Relaxed point defects in HgS (P3221)

Each is one defect in a periodic cell, named by the atoms that it adds and removes. Nearby atoms may have rearranged, and its site needn't be the most stable one. Unless it was free, the lattice is the bulk crystal's, which may come from another functional.

One interstitial Al atom (AlHg27S27, charge +1), relaxed in r2SCAN+rVV10:
55
Lattice="6.2414 -3.6035 -9.5335 0 7.207 -9.5335 6.2414 3.6035 9.5335" pbc="T T T"
Hg 5.665 4.739 -15.932
S 7.399 5.33 -14.369
Hg 7.452 3.555 -12.709
S 5.378 5.31 -11.227
S 9.412 5.388 -11.187
S 7.265 1.749 -11.101
Hg 6.787 -1.082 -9.796
Hg 9.726 2.58 -9.599
Hg 7.787 6.109 -9.563
Hg 5.615 2.488 -9.491
Hg 3.791 5.872 -9.489
S 8.309 3.67 -8.003
S 6.35 7.26 -8.002
S 10.439 7.314 -8.024
S 4.156 3.693 -7.942
S 2.448 7.265 -7.942
S 5.727 0.256 -7.714
Hg 7.496 1.096 -6.366
Hg 9.795 4.704 -6.419
Hg 3.549 1.042 -6.293
Hg 5.641 4.627 -6.295
Hg 7.796 8.247 -6.328
Hg 1.458 4.378 -6.146
Hg 3.729 8.007 -6.028
S 9.36 1.688 -4.967
S 7.285 5.454 -4.754
S 11.384 5.506 -4.796
S 3.168 -1.756 -4.736
S 5.183 1.91 -4.667
S 3.076 5.342 -4.664
S 5.38 9.037 -4.654
S 0.977 1.815 -4.603
Hg 9.441 -0.101 -3.332
Hg 11.418 3.682 -3.265
Hg 5.461 0.019 -3.172
Hg 7.482 3.664 -3.188
Hg 9.586 7.258 -3.138
Hg 1.312 0.048 -3.025
Hg 3.536 3.579 -3.037
Hg 5.51 7.253 -3.048
S 7.456 1.778 -1.721
S 11.059 1.876 -1.727
S 3.56 1.572 -1.648
S 5.23 5.419 -1.536
S 9.347 5.475 -1.526
S 7.438 9.063 -1.414
Hg 5.92 2.421 0.022
Hg 9.533 2.601 0.035
Hg 5.741 9.894 0.027
Hg 7.706 6.115 0.115
Al 2.79 1.998 0.425
S 4.198 3.527 1.369
S 8.149 3.678 1.685
S 6.202 7.094 1.725
Hg 5.468 4.717 3.333

One interstitial Al atom (AlHg27S27, charge -1), relaxed in r2SCAN+rVV10:
55
Lattice="6.2414 -3.6035 -9.5335 0 7.207 -9.5335 6.2414 3.6035 9.5335" pbc="T T T"
Hg 5.755 4.747 -15.971
S 5.172 1.858 -14.31
Hg 7.472 3.622 -12.747
Hg 3.417 3.666 -12.652
S 5.416 5.325 -11.211
S 9.495 5.383 -11.198
S 7.301 1.818 -11.135
Hg 7.132 -0.893 -9.694
Hg 9.674 2.434 -9.582
Hg 5.586 2.434 -9.513
Hg 3.79 5.852 -9.49
Hg 7.872 5.999 -9.527
S 2.513 7.425 -8.106
S 8.309 3.692 -7.988
S 10.509 7.292 -8.016
S 4.146 3.671 -7.943
S 6.453 6.972 -7.83
S 5.695 0.261 -7.745
Hg 3.514 1.008 -6.368
Hg 7.499 1.184 -6.38
Hg 9.803 4.669 -6.38
Hg 1.457 4.418 -6.254
Hg 5.684 4.612 -6.308
Hg 7.851 8.12 -6.245
Hg 3.719 8.066 -6.099
S 7.455 -1.813 -4.872
S 9.281 1.872 -4.805
S 3.045 5.425 -4.771
S 3.228 -1.754 -4.738
S 5.157 1.921 -4.728
S 7.279 5.405 -4.661
S 5.402 8.979 -4.678
Hg 11.506 3.587 -3.283
Hg 9.42 0.058 -3.192
Hg 3.627 3.615 -3.204
Hg 7.584 3.552 -3.171
Hg 5.498 7.191 -3.054
Hg 5.453 0.202 -2.975
S 3.27 1.554 -1.919
S 7.58 1.646 -1.726
S 11.323 1.847 -1.641
S 5.193 5.313 -1.564
S 9.407 5.441 -1.545
S 7.431 9.039 -1.533
Hg 9.624 2.524 -0.004
Hg 5.761 9.806 -0.001
Hg 7.708 6.035 0.075
Hg 5.819 2.145 0.157
Al 3.304 2.121 0.315
S 8.119 3.585 1.574
S 6.219 7.218 1.563
S 3.47 3.878 1.75
Hg 5.35 4.585 3.168
S 7.104 5.358 4.693
Hg 7.504 3.647 6.368

One interstitial Al atom (AlHg27S27, atomic moments summing to 0.7 μB), relaxed in r2SCAN+rVV10:
55
Lattice="6.2414 -3.6035 -9.5335 0 7.207 -9.5335 6.2414 3.6035 9.5335" pbc="T T T"
Hg 5.657 4.71 -15.891
S 5.174 1.844 -14.284
S 3.2 5.418 -14.253
Hg 7.484 3.636 -12.683
S 9.5 5.329 -11.175
S 5.347 5.378 -11.159
S 7.264 1.873 -11.031
Hg 7.01 -0.792 -9.684
Hg 9.687 2.48 -9.598
Hg 5.566 2.58 -9.462
Hg 3.608 5.869 -9.493
Hg 7.877 5.976 -9.5
S 2.391 7.58 -8.149
S 8.313 3.664 -7.953
S 10.466 7.271 -8.001
S 4.106 3.699 -7.876
S 5.917 0.207 -7.762
S 6.422 6.979 -7.84
Hg 7.697 1.092 -6.373
Hg 9.808 4.66 -6.364
Hg 3.406 1.085 -6.275
Hg 5.672 4.686 -6.3
Hg 7.818 8.162 -6.285
Hg 1.405 4.501 -6.244
Hg 3.533 8.032 -5.992
S 7.342 -1.768 -4.79
S 9.452 1.797 -4.847
S 2.992 5.546 -4.796
S 7.306 5.411 -4.664
S 5.372 8.977 -4.714
S 5.069 1.894 -4.639
Hg 9.613 -0.062 -3.268
Hg 11.494 3.573 -3.255
Hg 5.419 0.002 -3.182
Hg 7.665 3.552 -3.216
Hg 3.839 3.754 -3.164
Hg 5.58 7.213 -3.061
Hg 9.631 7.222 -3.113
S 7.806 1.605 -1.848
S 2.582 2.078 -1.681
S 11.348 1.797 -1.634
S 5.253 5.351 -1.534
S 9.432 5.417 -1.515
S 7.394 9.016 -1.536
Hg 5.882 1.801 -0.351
Hg 9.628 2.45 0.026
Hg 5.695 9.753 0.002
Hg 7.728 6.035 0.091
Al 3.592 2.02 0.349
S 8.193 3.59 1.608
S 3.649 3.855 1.628
S 6.216 7.201 1.577
Hg 5.507 4.548 3.069
S 7.166 5.334 4.681
Hg 7.426 3.55 6.305

One interstitial Al atom (AlHg27S27, charge +2, atomic moments summing to 0.7 μB), loosely relaxed in r2SCAN+rVV10:
55
Lattice="6.2414 -3.6035 -9.5335 0 7.207 -9.5335 6.2414 3.6035 9.5335" pbc="T T T"
Hg 5.646 4.67 -15.934
S 3.133 5.413 -14.245
Hg 7.451 3.581 -12.84
Hg 7.037 -0.354 -11.073
S 9.345 5.31 -11.12
S 5.245 5.399 -11.109
S 7.363 2.091 -10.921
Hg 7.713 6.13 -9.561
Hg 5.518 2.728 -9.511
Hg 3.606 6.113 -9.504
S 6.752 -0.337 -8.198
S 10.409 7.252 -8.002
S 8.324 3.609 -7.893
S 4.094 3.699 -7.855
S 6.298 7.22 -7.942
S 2.246 7.314 -7.865
Hg 7.538 1.277 -6.493
Hg 9.775 4.813 -6.419
Hg 3.522 1.01 -6.276
Hg 5.628 4.671 -6.275
Hg 7.774 8.212 -6.313
Hg 1.423 4.443 -6.137
Hg 3.683 7.839 -5.935
S 7.241 -1.745 -4.791
S 9.38 1.631 -4.837
S 5.253 1.78 -4.784
S 1.102 1.724 -4.681
S 7.276 5.426 -4.696
S 11.365 5.486 -4.74
S 3.006 5.433 -4.647
S 5.33 8.989 -4.623
Hg 11.001 3.482 -3.495
Hg 9.453 -0.2 -3.274
Hg 5.456 -0.06 -3.215
Hg 7.455 3.623 -3.138
Hg 9.549 7.223 -3.123
Hg 3.896 3.581 -3.047
Hg 5.558 7.233 -2.994
S 11.25 1.754 -1.737
S 7.397 1.749 -1.649
S 5.287 5.404 -1.457
S 9.414 5.441 -1.504
S 7.379 8.981 -1.432
S 2.922 1.799 -1.33
Hg 9.792 2.539 0.03
Hg 5.696 9.791 0.045
Hg 5.86 2.402 0.054
Hg 7.765 6.097 0.147
Hg 3.647 6.229 0.096
Al 2.441 2.217 0.858
S 4.24 3.5 1.463
S 8.344 3.602 1.608
S 6.231 7.092 1.723
Hg 5.504 4.611 3.395
Hg 7.516 3.509 6.421

One interstitial N atom (Hg27NS27, charge -3), relaxed in r2SCAN+rVV10:
55
Lattice="6.2414 -3.6035 -9.5335 0 7.207 -9.5335 6.2414 3.6035 9.5335" pbc="T T T"
Hg 5.725 4.675 -15.958
S 5.2 1.799 -14.256
Hg 7.408 3.716 -12.689
Hg 3.337 3.742 -12.547
S 9.399 5.393 -11.194
S 7.292 1.861 -11.147
S 5.153 5.428 -11.089
Hg 5.67 2.586 -9.525
Hg 7.886 6.081 -9.493
Hg 3.372 6.199 -9.448
S 6.357 0.01 -8.059
S 4.163 3.637 -7.969
S 8.335 3.675 -7.973
S 10.294 7.281 -7.936
S 1.364 6.873 -7.798
S 6.466 7.027 -7.825
Hg 7.884 1.012 -6.456
Hg 3.632 1.015 -6.382
Hg 5.635 4.649 -6.336
Hg 1.38 4.718 -6.336
Hg 9.795 4.665 -6.325
Hg 7.931 8.143 -6.309
S 5.249 1.815 -4.809
S 3.148 5.533 -4.836
S 3.144 -1.722 -4.675
S 7.231 -1.674 -4.709
S 9.272 1.925 -4.673
S 7.283 5.416 -4.734
Hg 3.213 3.67 -3.363
Hg 5.36 0.002 -3.19
Hg 9.539 0.064 -3.171
Hg 11.637 3.566 -3.161
Hg 5.327 7.209 -3.206
Hg 7.436 3.631 -3.144
S 2.921 1.801 -1.972
S 7.265 8.965 -1.673
S 7.344 1.848 -1.555
S 11.438 1.774 -1.57
S 5.217 5.39 -1.649
S 9.372 5.426 -1.564
Hg 5.352 1.916 -0.239
Hg 9.825 2.538 0.034
Hg 3.592 6.098 0.017
Hg 7.651 6.112 -0.027
Hg 5.697 9.718 0.098
Hg 1.827 2.242 0.389
N 3.705 1.1 0.803
S 6.169 7.172 1.528
S 8.344 3.614 1.597
S 4.07 3.995 1.585
Hg 4.077 1.278 2.852
Hg 5.609 4.816 3.152
S 7.234 5.463 4.74
S 5.162 1.896 4.877
Hg 7.484 3.63 6.337

One interstitial N atom (Hg27NS27, charge -1), loosely relaxed in r2SCAN+rVV10:
55
Lattice="6.2414 -3.6035 -9.5335 0 7.207 -9.5335 6.2414 3.6035 9.5335" pbc="T T T"
Hg 5.653 4.702 -15.915
S 5.223 1.811 -14.288
Hg 7.388 3.628 -12.611
S 7.276 1.788 -11.072
S 5.199 5.425 -11.117
S 9.332 5.412 -11.081
Hg 3.388 6.245 -9.793
Hg 5.655 2.594 -9.504
Hg 9.819 2.596 -9.52
Hg 7.695 6.197 -9.513
N 1.783 7.273 -8.898
S 6.305 -0.045 -7.969
S 4.162 3.658 -7.964
S 6.194 7.235 -7.952
S 10.432 7.205 -7.998
S 8.35 3.616 -7.929
S 1.83 7.153 -7.264
Hg 3.621 1.021 -6.386
Hg 7.757 1 -6.359
Hg 9.859 4.644 -6.367
Hg 7.729 8.208 -6.372
Hg 1.553 4.517 -6.279
Hg 5.619 4.667 -6.337
Hg 3.564 8.385 -6.197
S 5.234 1.811 -4.798
S 9.352 8.999 -4.779
S 1.052 1.782 -4.738
S 9.363 1.79 -4.742
S 3.15 5.392 -4.689
S 7.265 5.422 -4.748
S 7.16 -1.731 -4.58
Hg 5.393 0.005 -3.201
Hg 9.51 -0.018 -3.156
Hg 7.439 3.614 -3.18
Hg 11.605 3.606 -3.188
Hg 5.334 7.212 -3.17
Hg 9.542 7.214 -3.18
Hg 3.311 3.627 -3.135
S 7.198 8.845 -1.738
S 3.216 1.815 -1.637
S 7.288 1.82 -1.59
S 11.464 1.804 -1.61
S 9.386 5.407 -1.599
S 5.213 5.428 -1.549
Hg 1.483 2.386 -0.017
Hg 9.84 2.53 0.003
Hg 5.618 2.556 -0.026
Hg 7.756 6.168 -0.009
Hg 5.808 9.811 0.025
S 4.181 3.598 1.588
S 8.365 3.605 1.563
S 6.305 7.184 1.607
Hg 5.688 4.617 3.174
S 5.279 1.88 4.851
Hg 7.461 3.532 6.328

One interstitial N atom (Hg27NS27, charge +1), loosely relaxed in r2SCAN+rVV10:
55
Lattice="6.2414 -3.6035 -9.5335 0 7.207 -9.5335 6.2414 3.6035 9.5335" pbc="T T T"
Hg 5.778 4.569 -15.93
S 7.429 5.296 -14.378
S 5.21 1.858 -14.293
S 3.182 5.36 -14.295
Hg 7.591 3.502 -12.736
S 5.421 5.236 -11.242
S 9.43 5.36 -11.149
S 7.306 1.752 -11.04
Hg 3.707 5.817 -9.6
Hg 7.8 6.14 -9.566
Hg 6.77 -0.825 -9.499
Hg 5.637 2.606 -9.513
Hg 9.832 2.593 -9.498
S 6.337 7.192 -7.982
S 10.524 7.27 -8.029
S 8.363 3.658 -7.936
S 4.163 3.751 -7.945
S 5.951 0.36 -7.606
Hg 9.863 4.675 -6.376
Hg 7.814 8.173 -6.359
Hg 7.753 1.12 -6.277
Hg 5.687 4.658 -6.313
Hg 3.485 1.019 -6.206
Hg 1.559 4.532 -6.206
S 0.989 1.834 -4.685
S 9.41 1.786 -4.716
S 7.31 5.382 -4.708
S 5.293 8.985 -4.73
S 3.154 5.34 -4.621
S 5.044 1.84 -4.542
Hg 9.53 -0.116 -3.261
Hg 5.47 -0.126 -3.237
Hg 7.447 3.565 -3.166
Hg 11.531 3.623 -3.242
Hg 5.389 7.163 -3.188
Hg 9.566 7.163 -3.165
Hg 3.355 3.578 -2.885
S 7.333 1.792 -1.556
S 11.329 1.825 -1.648
S 7.409 8.994 -1.559
S 3.312 1.502 -1.514
S 5.224 5.415 -1.542
S 9.402 5.399 -1.527
N 2.339 1.597 -0.117
Hg 9.61 2.52 -0.03
Hg 5.682 2.575 0.022
Hg 5.761 9.782 -0.022
Hg 7.759 6.153 0.056
S 2.405 0.418 1.048
S 8.287 3.647 1.646
S 4.183 3.663 1.563
S 6.336 7.293 1.624
Hg 3.739 1.142 3.022
Hg 5.668 4.633 3.194
Hg 7.499 3.582 6.365

One interstitial N atom (Hg27NS27, charge +3), loosely relaxed in r2SCAN+rVV10:
55
Lattice="6.2414 -3.6035 -9.5335 0 7.207 -9.5335 6.2414 3.6035 9.5335" pbc="T T T"
Hg 5.579 4.723 -15.872
S 5.286 1.797 -14.353
Hg 7.524 3.717 -12.657
S 7.396 1.755 -11.272
S 5.331 5.378 -11.342
S 9.389 5.48 -11.141
Hg 5.74 2.478 -9.664
Hg 9.693 2.633 -9.655
Hg 3.631 5.748 -9.728
Hg 7.74 6.214 -9.553
Hg 7.599 -1.077 -9.472
N 2.449 6.806 -8.29
S 4.277 3.526 -8.064
S 8.34 3.654 -7.976
S 6.208 7.187 -7.981
S 10.507 7.213 -8.011
S 6.182 0.062 -7.921
S 2.274 6.941 -6.82
Hg 5.752 4.562 -6.454
Hg 7.633 1.245 -6.391
Hg 9.856 4.68 -6.407
Hg 7.762 8.2 -6.428
Hg 3.424 1.076 -6.314
Hg 1.186 4.131 -6.156
S 3.026 5.621 -5.371
S 3.169 -1.806 -4.854
S 7.247 5.429 -4.786
S 7.222 -1.664 -4.72
S 9.279 1.906 -4.744
S 4.951 2.003 -4.677
Hg 5.391 7.207 -3.303
Hg 9.536 7.207 -3.271
Hg 5.305 0.145 -3.166
Hg 11.552 3.645 -3.171
Hg 7.474 3.674 -3.141
Hg 9.507 0.219 -3.024
Hg 3.846 3.418 -2.673
S 5.035 5.391 -1.739
S 9.396 5.411 -1.684
S 7.175 1.84 -1.597
S 11.398 1.839 -1.603
S 7.321 8.911 -1.583
S 2.869 1.505 -1.463
Hg 9.799 2.593 0.014
Hg 7.79 6.088 -0.042
Hg 5.767 9.784 -0.004
Hg 5.602 2.309 0.187
S 6.15 7.03 1.423
S 8.289 3.612 1.549
S 4.017 3.526 1.587
Hg 5.587 4.676 3.058
Hg 3.298 2.153 3.746
S 7.19 5.38 4.732
S 5.486 1.894 4.801
Hg 7.453 3.556 6.364

One interstitial N atom (Hg27NS27, charge -2, atomic moments summing to 0.7 μB), loosely relaxed in r2SCAN+rVV10:
55
Lattice="6.2414 -3.6035 -9.5335 0 7.207 -9.5335 6.2414 3.6035 9.5335" pbc="T T T"
Hg 5.749 4.646 -15.944
S 5.218 1.778 -14.278
Hg 7.423 3.643 -12.725
S 7.289 1.838 -11.141
S 9.383 5.411 -11.12
S 5.156 5.515 -10.972
Hg 5.678 2.576 -9.517
Hg 7.827 6.115 -9.457
Hg 3.379 6.244 -9.461
S 1.46 6.844 -8.075
S 6.338 0.013 -8.015
S 8.34 3.65 -7.971
S 4.196 3.595 -7.926
S 10.385 7.248 -7.922
S 6.436 7.104 -7.786
Hg 3.638 1.015 -6.374
Hg 7.856 0.989 -6.414
Hg 1.418 4.729 -6.421
Hg 5.674 4.622 -6.323
Hg 9.812 4.635 -6.335
Hg 7.958 8.147 -6.278
S 3.113 5.545 -4.871
S 5.251 1.793 -4.777
S 3.222 -1.75 -4.67
S 7.272 -1.74 -4.728
S 9.291 1.877 -4.685
S 7.302 5.383 -4.711
Hg 3.208 3.696 -3.369
Hg 9.552 0.041 -3.151
Hg 11.623 3.555 -3.181
Hg 5.365 7.192 -3.192
Hg 5.366 0.038 -3.119
Hg 7.401 3.589 -3.12
Hg 9.545 7.306 -3.029
S 2.956 1.829 -1.935
S 7.234 8.895 -1.778
S 5.18 5.355 -1.67
S 11.429 1.769 -1.581
S 7.279 1.823 -1.507
S 9.387 5.423 -1.548
Hg 5.324 2.052 -0.117
Hg 9.828 2.539 0.029
Hg 3.563 6.147 -0.044
Hg 7.671 6.11 -0.014
Hg 5.629 9.641 -0.014
Hg 1.69 2.382 0.169
N 3.581 1.304 0.954
S 4.138 3.995 1.499
S 6.167 7.169 1.516
S 8.357 3.596 1.603
Hg 4.009 1.374 2.977
Hg 5.674 4.777 3.112
S 7.263 5.444 4.74
S 5.172 1.919 4.945
Hg 7.458 3.591 6.295

One interstitial N atom (Hg27NS27, atomic moments summing to 0.7 μB), loosely relaxed in r2SCAN+rVV10:
55
Lattice="6.2414 -3.6035 -9.5335 0 7.207 -9.5335 6.2414 3.6035 9.5335" pbc="T T T"
Hg 5.569 4.714 -15.865
S 5.204 1.807 -14.289
Hg 7.407 3.632 -12.662
S 5.27 5.431 -11.164
S 7.249 1.827 -11.088
S 9.349 5.4 -11.105
Hg 3.537 6.263 -9.798
Hg 7.71 -0.996 -9.609
Hg 5.623 2.638 -9.524
Hg 9.8 2.592 -9.515
Hg 7.711 6.174 -9.535
N 1.862 7.194 -8.878
S 6.272 -0.008 -7.971
S 4.145 3.716 -7.978
S 6.227 7.22 -7.96
S 10.437 7.202 -7.999
S 8.333 3.616 -7.933
S 1.865 7.23 -7.292
Hg 3.579 1.041 -6.383
Hg 7.754 1.01 -6.368
Hg 9.837 4.636 -6.362
Hg 7.742 8.206 -6.367
Hg 5.632 4.664 -6.346
Hg 1.518 4.444 -6.238
Hg 3.74 8.244 -6.204
S 5.184 1.84 -4.791
S 9.347 9.003 -4.759
S 7.203 -1.741 -4.661
S 9.348 1.785 -4.744
S 3.11 5.393 -4.703
S 7.253 5.416 -4.738
S 5.329 9.055 -4.636
Hg 5.417 0.011 -3.249
Hg 9.496 -0.02 -3.165
Hg 7.422 3.606 -3.178
Hg 11.571 3.603 -3.187
Hg 9.525 7.199 -3.184
Hg 3.289 3.625 -3.139
Hg 5.38 7.196 -3.109
S 7.272 8.887 -1.655
S 3.139 1.829 -1.602
S 7.277 1.809 -1.595
S 11.452 1.799 -1.611
S 9.373 5.406 -1.594
S 5.189 5.396 -1.529
Hg 9.824 2.54 -0.012
Hg 5.649 2.558 -0.009
Hg 7.756 6.158 0.008
Hg 5.747 9.774 0.006
S 4.171 3.528 1.609
S 8.353 3.605 1.556
S 6.289 7.18 1.606
Hg 5.658 4.587 3.184
S 7.269 5.37 4.795
Hg 7.463 3.56 6.375

One interstitial N atom (Hg27NS27, charge +2, atomic moments summing to 0.7 μB), loosely relaxed in r2SCAN+rVV10:
55
Lattice="6.2414 -3.6035 -9.5335 0 7.207 -9.5335 6.2414 3.6035 9.5335" pbc="T T T"
Hg 5.716 4.577 -15.945
S 7.472 5.269 -14.47
S 5.223 1.852 -14.303
S 3.193 5.337 -14.31
Hg 7.635 3.5 -12.772
S 5.441 5.221 -11.292
S 9.373 5.349 -11.127
S 7.303 1.769 -11.045
Hg 3.712 5.806 -9.649
Hg 7.719 6.131 -9.552
Hg 6.775 -0.705 -9.521
Hg 5.616 2.616 -9.529
Hg 9.767 2.589 -9.531
S 4.146 3.787 -7.983
S 6.27 7.225 -7.967
S 10.476 7.249 -8.048
S 8.352 3.665 -7.931
S 6.002 0.414 -7.567
Hg 9.868 4.68 -6.384
Hg 5.669 4.704 -6.346
Hg 7.786 8.165 -6.347
Hg 3.517 0.973 -6.173
Hg 7.79 1.195 -6.229
Hg 1.506 4.428 -6.207
S 1.034 1.766 -4.653
S 9.464 1.801 -4.658
S 3.106 5.341 -4.687
S 7.286 5.391 -4.711
S 5.308 8.961 -4.686
S 5.064 1.85 -4.518
Hg 5.447 -0.113 -3.224
Hg 9.525 -0.115 -3.218
Hg 11.575 3.618 -3.248
Hg 5.347 7.079 -3.21
Hg 9.594 7.137 -3.183
Hg 7.463 3.592 -3.143
Hg 3.414 3.638 -2.936
S 3.326 1.548 -1.554
S 11.423 1.831 -1.619
S 7.347 1.815 -1.526
S 5.152 5.34 -1.545
S 9.413 5.383 -1.534
S 7.404 8.938 -1.53
N 2.428 1.69 -0.162
Hg 9.641 2.486 -0.041
Hg 5.725 9.736 -0.019
Hg 7.798 6.116 0.081
Hg 5.811 2.576 0.162
S 2.429 0.442 0.974
S 4.202 3.644 1.61
S 8.338 3.632 1.646
S 6.299 7.193 1.615
Hg 3.572 1.433 3.115
Hg 5.683 4.644 3.23
Hg 7.41 3.431 6.303
